MoMn3Te4 (P-43m)

This crystal was built from MoCu3Te4 (P-43m; itself a constructed crystal) by replacing Cu by Mn.

Method
VASP relaxed the cell in PBEsol, with PBE PAW potentials (Mn_pv, Mo_sv, Te), a 500 eV cutoff, Gaussian smearing of 0.1 eV. A copy was also relaxed with the machine-learned potential MACE-MPA-0.

Computing times, on virtual CPUs of a shared Intel Xeon server
Method | k-points | One run
PBEsol (VASP) | 7×7×7 | not given
r2SCAN (VASP) | 7×7×7 | not given
MACE-MPA-0 | n/a | under 1 s on 1 CPU
PBEsol+DMFT (w2dynamics) | 6×6×6 | 11 min on 8 CPUs
One run is the wall time to compute the 8-atom cell from scratch, at fixed geometry with those k-points, plus any analysis of its bands, orbitals and charges, which differs between methods. DMFT's k-points and times are for primitive cells, which can have fewer atoms, and one run covers its bands and all the iterations of its loop.

The formation energy's elemental references include antiferromagnetic fcc Mn. Bulk MoMn3Te4 was computed with parallel spins. At its relaxed geometry under PBEsol, one antiparallel start ends about 50 meV per magnetic atom higher, and no other order was tried.

Structure
{"space_group": "P-43m (No. 215)", "abc_angstrom": [5.839, 5.839, 5.839], "angles": [90, 90, 90], "sites": [["Mn", "3c", 0, 0.5, 0.5], ["Mo", "1b", 0.5, 0.5, 0.5], ["Te", "4e", 0.2334, 0.2334, 0.2334]]}

Stability
At 0 K, MACE-MPA-0 finds it unstable, with imaginary vibration at the zone centre (down to 46i cm⁻¹). In PBEsol it is unstable against its elements.

Properties
Property | Method and value
Formation energy (eV/atom) | MACE-MPA-0 gives −0.063
Volume per atom (Å³) | MACE-MPA-0 gives 27.58

The hybrid HSE06 in the program VASP has no result, as it failed a test of convergence. Dynamical mean-field theory (PBEsol+DMFT in w2dynamics; U = 6 eV and J = 0.76 eV on Mn d; U = 3.2 eV and J = 0.53 eV on Mo d; a static U of 2 eV on Te p) describes the paramagnet at 600 K. Such results depend on U and J, and some true Mott insulators stay metals. The paramagnet is a bad metal, in which d electrons of Mn scatter too strongly to form quasiparticles, so it has no mass enhancement. It has unscreened d moments of up to 3.5 μB.